Relaxed crystal structures

TaMoN2 (P-6m2), relaxed in r2SCAN:
{"group": "P-6m2", "cell": {"a": 2.911, "c": 11.388}, "sites": [["Ta", "2h", "1/3", "2/3", 0.1274], ["Mo", "2h", "1/3", "2/3", 0.3784], ["N", "1a", 0, 0, 0], ["N", "2g", 0, 0, 0.2515], ["N", "1b", 0, 0, 0.5]]}

HfTa5N10 (Amm2), relaxed in r2SCAN:
{"group": "Amm2", "cell": {"a": 10.398, "b": 3.894, "c": 10.295}, "sites": [["Hf", "2a", 0, 0, 0.197], ["Ta", "2b", 0.5, 0, 0.8001], ["Ta", "4c", 0.3115, 0, 0.1299], ["Ta", "4c", 0.189, 0, 0.863], ["N", "2a", 0, 0, 0.778], ["N", "2b", 0.5, 0, 0.2342], ["N", "4c", 0.1376, 0, 0.0429], ["N", "4c", 0.3721, 0, 0.9499], ["N", "4c", 0.1848, 0, 0.3055], ["N", "4c", 0.3264, 0, 0.6886]]}

Ta2VN5 (Cmcm), relaxed in r2SCAN:
{"group": "Cmcm", "cell": {"a": 3.894, "b": 9.984, "c": 10.032}, "sites": [["V", "4c", 0, 0.166, 0.25], ["Ta", "8f", 0, 0.1479, 0.5693], ["N", "4c", 0, 0.7421, 0.25], ["N", "8f", 0, 0.0465, 0.1203], ["N", "8f", 0, 0.3083, 0.0735]]}

Ta2WN5 (C2/m), relaxed in r2SCAN:
{"group": "C2/m", "cell": {"a": 10.218, "b": 3.79, "c": 10.359, "beta": 91.85}, "sites": [["W", "4i", 0.1204, 0, 0.5514], ["Ta", "4i", 0.1306, 0, 0.9382], ["Ta", "4i", 0.2015, 0, 0.2522], ["N", "4i", 0.7702, 0, 0.2559], ["N", "4i", 0.0522, 0, 0.1166], ["N", "4i", 0.0474, 0, 0.3701], ["N", "4i", 0.3076, 0, 0.077], ["N", "4i", 0.3222, 0, 0.4391]]}

Ta8WN15 (C2/m), no spin, relaxed in r2SCAN:
{"group": "C2/m", "cell": {"a": 10.234, "b": 11.544, "c": 10.333, "beta": 90.65}, "sites": [["W", "4i", 0.1217, 0, 0.5456], ["Ta", "8j", 0.1319, 0.3339, 0.5618], ["Ta", "4i", 0.1309, 0, 0.9367], ["Ta", "8j", 0.1333, 0.333, 0.9413], ["Ta", "4i", 0.202, 0, 0.2482], ["Ta", "8j", 0.197, 0.3365, 0.2511], ["N", "4i", 0.7613, 0, 0.2487], ["N", "8j", 0.7664, 0.3315, 0.2522], ["N", "4i", 0.0503, 0, 0.1164], ["N", "8j", 0.048, 0.3331, 0.1186], ["N", "4i", 0.0477, 0, 0.3688], ["N", "8j", 0.0479, 0.3322, 0.3812], ["N", "4i", 0.3091, 0, 0.0743], ["N", "8j", 0.3077, 0.3333, 0.075], ["N", "4i", 0.3135, 0, 0.4269], ["N", "8j", 0.3137, 0.3393, 0.4316]]}

Ta8MoN15 (C2/m), relaxed in r2SCAN:
{"group": "C2/m", "cell": {"a": 10.245, "b": 11.574, "c": 10.303, "beta": 90.45}, "sites": [["Mo", "4i", 0.1235, 0, 0.5527], ["Ta", "8j", 0.1333, 0.3334, 0.5606], ["Ta", "4i", 0.132, 0, 0.9375], ["Ta", "8j", 0.1328, 0.332, 0.9408], ["Ta", "4i", 0.2033, 0, 0.2459], ["Ta", "8j", 0.1973, 0.3356, 0.2518], ["N", "4i", 0.7627, 0, 0.2484], ["N", "8j", 0.7647, 0.3318, 0.2503], ["N", "4i", 0.049, 0, 0.1187], ["N", "8j", 0.0477, 0.3328, 0.1187], ["N", "4i", 0.0466, 0, 0.3767], ["N", "8j", 0.0474, 0.3325, 0.3812], ["N", "4i", 0.3091, 0, 0.0743], ["N", "8j", 0.308, 0.3337, 0.0741], ["N", "4i", 0.3116, 0, 0.4232], ["N", "8j", 0.3101, 0.3372, 0.429]]}

Ta17SbN30 (Amm2), relaxed in r2SCAN:
{"group": "Amm2", "cell": {"a": 10.335, "b": 11.609, "c": 10.278}, "sites": [["Sb", "2a", 0, 0, 0.1891], ["Ta", "4d", 0, 0.3324, 0.1933], ["Ta", "2b", 0.5, 0, 0.8038], ["Ta", "4e", 0.5, 0.3328, 0.8045], ["Ta", "4c", 0.3143, 0, 0.132], ["Ta", "8f", 0.3092, 0.3331, 0.1341], ["Ta", "4c", 0.1882, 0, 0.8647], ["Ta", "8f", 0.192, 0.3331, 0.8662], ["N", "2a", 0, 0, 0.7674], ["N", "4d", 0, 0.331, 0.759], ["N", "2b", 0.5, 0, 0.2388], ["N", "4e", 0.5, 0.3336, 0.2372], ["N", "4c", 0.137, 0, 0.0466], ["N", "8f", 0.132, 0.3327, 0.0464], ["N", "4c", 0.3695, 0, 0.953], ["N", "8f", 0.3688, 0.3337, 0.9537], ["N", "4c", 0.1716, 0, 0.3085], ["N", "8f", 0.1759, 0.3329, 0.307], ["N", "4c", 0.3234, 0, 0.6934], ["N", "8f", 0.3254, 0.3334, 0.6931]]}

BiTa29N50 (Amm2), relaxed in r2SCAN:
{"group": "Amm2", "cell": {"a": 10.356, "b": 19.366, "c": 10.289}, "sites": [["Bi", "2a", 0, 0, 0.1875], ["Ta", "4d", 0, 0.2011, 0.1947], ["Ta", "4d", 0, 0.3993, 0.1952], ["Ta", "2b", 0.5, 0, 0.8012], ["Ta", "4e", 0.5, 0.1999, 0.8041], ["Ta", "4e", 0.5, 0.3991, 0.8043], ["Ta", "4c", 0.3176, 0, 0.131], ["Ta", "8f", 0.3097, 0.1998, 0.1334], ["Ta", "8f", 0.3098, 0.3992, 0.1338], ["Ta", "4c", 0.1919, 0, 0.8606], ["Ta", "8f", 0.1908, 0.2, 0.8666], ["Ta", "8f", 0.1928, 0.3994, 0.8675], ["N", "2a", 0, 0, 0.7645], ["N", "4d", 0, 0.1995, 0.7645], ["N", "4d", 0, 0.3956, 0.7683], ["N", "2b", 0.5, 0, 0.2394], ["N", "4e", 0.5, 0.2004, 0.2379], ["N", "4e", 0.5, 0.3998, 0.2355], ["N", "4c", 0.144, 0, 0.0421], ["N", "8f", 0.1319, 0.1999, 0.0468], ["N", "8f", 0.1318, 0.3987, 0.047], ["N", "4c", 0.3718, 0, 0.951], ["N", "8f", 0.3686, 0.1996, 0.9532], ["N", "8f", 0.3693, 0.3991, 0.9539], ["N", "4c", 0.1808, 0, 0.3115], ["N", "8f", 0.177, 0.2006, 0.3072], ["N", "8f", 0.1764, 0.3997, 0.3055], ["N", "4c", 0.3238, 0, 0.6916], ["N", "8f", 0.3249, 0.2002, 0.6927], ["N", "8f", 0.3263, 0.3998, 0.6923]]}

Ta29AsN50 (Amm2), relaxed in r2SCAN:
{"group": "Amm2", "cell": {"a": 10.277, "b": 19.329, "c": 10.253}, "sites": [["As", "2a", 0, 0, 0.1868], ["Ta", "4d", 0, 0.1981, 0.1918], ["Ta", "4d", 0, 0.3991, 0.196], ["Ta", "2b", 0.5, 0, 0.8046], ["Ta", "4e", 0.5, 0.2, 0.8032], ["Ta", "4e", 0.5, 0.4003, 0.8045], ["Ta", "4c", 0.3103, 0, 0.1343], ["Ta", "8f", 0.31, 0.1997, 0.1324], ["Ta", "8f", 0.3087, 0.4004, 0.1337], ["Ta", "4c", 0.1858, 0, 0.8691], ["Ta", "8f", 0.1891, 0.2003, 0.8646], ["Ta", "8f", 0.1892, 0.4006, 0.8648], ["N", "2a", 0, 0, 0.7672], ["N", "4d", 0, 0.1998, 0.7622], ["N", "4d", 0, 0.4021, 0.7481], ["N", "2b", 0.5, 0, 0.2372], ["N", "4e", 0.5, 0.1997, 0.2372], ["N", "4e", 0.5, 0.4001, 0.2374], ["N", "4c", 0.1293, 0, 0.0514], ["N", "8f", 0.132, 0.2007, 0.0451], ["N", "8f", 0.131, 0.3995, 0.0468], ["N", "4c", 0.3668, 0, 0.9551], ["N", "8f", 0.369, 0.1997, 0.9526], ["N", "8f", 0.3677, 0.4022, 0.9527], ["N", "4c", 0.161, 0, 0.3044], ["N", "8f", 0.1731, 0.1991, 0.3079], ["N", "8f", 0.1763, 0.4, 0.308], ["N", "4c", 0.3236, 0, 0.6943], ["N", "8f", 0.3234, 0.2003, 0.6916], ["N", "8f", 0.3235, 0.4002, 0.6935]]}

Ta29AsN50 (Amm2), no spin, relaxed in r2SCAN:
{"group": "Amm2", "cell": {"a": 10.33, "b": 19.245, "c": 10.269}, "sites": [["As", "2a", 0, 0, 0.1622], ["Ta", "4d", 0, 0.1977, 0.1924], ["Ta", "4d", 0, 0.4003, 0.1948], ["Ta", "2b", 0.5, 0, 0.8064], ["Ta", "4e", 0.5, 0.2001, 0.804], ["Ta", "4e", 0.5, 0.3973, 0.8054], ["Ta", "4c", 0.3164, 0, 0.1396], ["Ta", "8f", 0.3083, 0.1999, 0.1306], ["Ta", "8f", 0.3092, 0.3997, 0.1334], ["Ta", "4c", 0.1912, 0, 0.8666], ["Ta", "8f", 0.1889, 0.2013, 0.863], ["Ta", "8f", 0.1916, 0.4033, 0.8663], ["N", "2a", 0, 0, 0.7677], ["N", "4d", 0, 0.2013, 0.755], ["N", "4d", 0, 0.4135, 0.751], ["N", "2b", 0.5, 0, 0.2422], ["N", "4e", 0.5, 0.2015, 0.2349], ["N", "4e", 0.5, 0.4003, 0.236], ["N", "4c", 0.1346, 0, 0.0523], ["N", "8f", 0.131, 0.1998, 0.0435], ["N", "8f", 0.1314, 0.4025, 0.0465], ["N", "4c", 0.3672, 0, 0.954], ["N", "8f", 0.3678, 0.2013, 0.9512], ["N", "8f", 0.3691, 0.3972, 0.9544], ["N", "4c", 0.2012, 0, 0.3124], ["N", "8f", 0.169, 0.1975, 0.305], ["N", "8f", 0.1744, 0.3995, 0.308], ["N", "4c", 0.3218, 0, 0.6958], ["N", "8f", 0.322, 0.2004, 0.6929], ["N", "8f", 0.3281, 0.3986, 0.6914]]}

Ta29AsN50 (Cm), relaxed in r2SCAN:
{"group": "Cm", "cell": {"a": 10.281, "b": 19.218, "c": 10.33, "beta": 89.86}, "sites": [["As", "2a", 0.1122, 0, 0.3025], ["Ta", "4b", 0.1313, 0.1962, 0.3111], ["Ta", "4b", 0.1333, 0.3987, 0.3103], ["Ta", "2a", 0.1362, 0, 0.6909], ["Ta", "4b", 0.1313, 0.1997, 0.6898], ["Ta", "4b", 0.1337, 0.4001, 0.6905], ["Ta", "2a", 0.1978, 0, -0.0018], ["Ta", "4b", 0.193, 0.1993, 0.0006], ["Ta", "4b", 0.1954, 0.3985, 0], ["Ta", "2a", 0.8081, 0, 0.4999], ["Ta", "4b", 0.8012, 0.201, 0.4986], ["Ta", "4b", 0.8065, 0.4028, 0.5031], ["Ta", "2a", 0.8584, 0, 0.1852], ["Ta", "4b", 0.8643, 0.2017, 0.1898], ["Ta", "4b", 0.8679, 0.4025, 0.1893], ["Ta", "2a", 0.8681, 0, 0.8097], ["Ta", "4b", 0.866, 0.2004, 0.808], ["Ta", "4b", 0.8665, 0.3992, 0.8112], ["N", "2a", 0.7643, 0, 0.0016], ["N", "4b", 0.7631, 0.201, 0.0007], ["N", "4b", 0.7624, 0.399, -0.0029], ["N", "2a", 0.249, 0, 0.5202], ["N", "4b", 0.2332, 0.1974, 0.4947], ["N", "4b", 0.2364, 0.3998, 0.498], ["N", "2a", 0.0503, 0, 0.1379], ["N", "4b", 0.044, 0.1995, 0.1313], ["N", "4b", 0.0476, 0.3985, 0.1312], ["N", "2a", 0.0456, 0, 0.8724], ["N", "4b", 0.0454, 0.2001, 0.8676], ["N", "4b", 0.0472, 0.399, 0.8688], ["N", "2a", 0.951, 0, 0.3669], ["N", "4b", 0.9505, 0.1984, 0.3678], ["N", "4b", 0.9522, 0.4004, 0.3675], ["N", "2a", 0.9547, 0, 0.6323], ["N", "4b", 0.9516, 0.2008, 0.6299], ["N", "4b", 0.9543, 0.3998, 0.6324], ["N", "2a", 0.3207, 0, 0.1587], ["N", "4b", 0.3017, 0.1978, 0.1795], ["N", "4b", 0.3054, 0.3985, 0.1759], ["N", "2a", 0.3086, 0, 0.8238], ["N", "4b", 0.3057, 0.2005, 0.8238], ["N", "4b", 0.3067, 0.3999, 0.8242], ["N", "2a", 0.6981, 0, 0.3205], ["N", "4b", 0.687, 0.2023, 0.3242], ["N", "4b", 0.6876, 0.4121, 0.3251], ["N", "2a", 0.6939, 0, 0.6747], ["N", "4b", 0.6925, 0.2004, 0.6736], ["N", "4b", 0.6926, 0.399, 0.6793]]}

Ta29AsN50 (Cm), relaxed in r2SCAN:
{"group": "Cm", "cell": {"a": 10.263, "b": 19.272, "c": 10.325, "beta": 89.93}, "sites": [["As", "2a", 0.0942, 0, 0.3189], ["Ta", "4b", 0.1335, 0.1943, 0.3113], ["Ta", "4b", 0.1397, 0.3988, 0.3116], ["Ta", "2a", 0.1358, 0, 0.6863], ["Ta", "4b", 0.1312, 0.1987, 0.6909], ["Ta", "4b", 0.1317, 0.3971, 0.6919], ["Ta", "2a", 0.1971, 0, 1.0004], ["Ta", "4b", 0.1931, 0.1982, 0.0016], ["Ta", "4b", 0.1942, 0.3957, -0.0014], ["Ta", "2a", 0.8017, 0, 0.5151], ["Ta", "4b", 0.8016, 0.201, 0.4987], ["Ta", "4b", 0.8072, 0.4025, 0.5013], ["Ta", "2a", 0.8573, 0, 0.1633], ["Ta", "4b", 0.8654, 0.2025, 0.1907], ["Ta", "4b", 0.8702, 0.4036, 0.1912], ["Ta", "2a", 0.8717, 0, 0.805], ["Ta", "4b", 0.8655, 0.1998, 0.8079], ["Ta", "4b", 0.8629, 0.3989, 0.8103], ["N", "2a", 0.7661, 0, 0.9964], ["N", "4b", 0.7607, 0.2018, 0.002], ["N", "4b", 0.7615, 0.3996, 0.9968], ["N", "2a", 0.2479, 0, 0.5204], ["N", "4b", 0.2348, 0.1976, 0.4937], ["N", "4b", 0.2324, 0.398, 0.4986], ["N", "2a", 0.0484, 0, 0.1441], ["N", "4b", 0.045, 0.2, 0.1315], ["N", "4b", 0.0499, 0.4005, 0.1325], ["N", "2a", 0.0439, 0, 0.8723], ["N", "4b", 0.0451, 0.1982, 0.868], ["N", "4b", 0.0453, 0.3976, 0.8691], ["N", "4b", 0.9521, 0.1973, 0.3683], ["N", "4b", 0.956, 0.4029, 0.3682], ["N", "4b", 0.9534, 0.039, 0.6273], ["N", "4b", 0.951, 0.2012, 0.6307], ["N", "4b", 0.9543, 0.3993, 0.6318], ["N", "2a", 0.3238, 0, 0.1556], ["N", "4b", 0.3042, 0.1971, 0.1794], ["N", "4b", 0.3096, 0.3984, 0.1739], ["N", "2a", 0.3025, 0, 0.821], ["N", "4b", 0.3056, 0.2008, 0.825], ["N", "4b", 0.3027, 0.399, 0.8258], ["N", "2a", 0.7241, 0, 0.3243], ["N", "4b", 0.6885, 0.2018, 0.3225], ["N", "4b", 0.6874, 0.4119, 0.324], ["N", "2a", 0.6898, 0, 0.6693], ["N", "4b", 0.691, 0.2015, 0.6735], ["N", "4b", 0.697, 0.398, 0.6785]]}
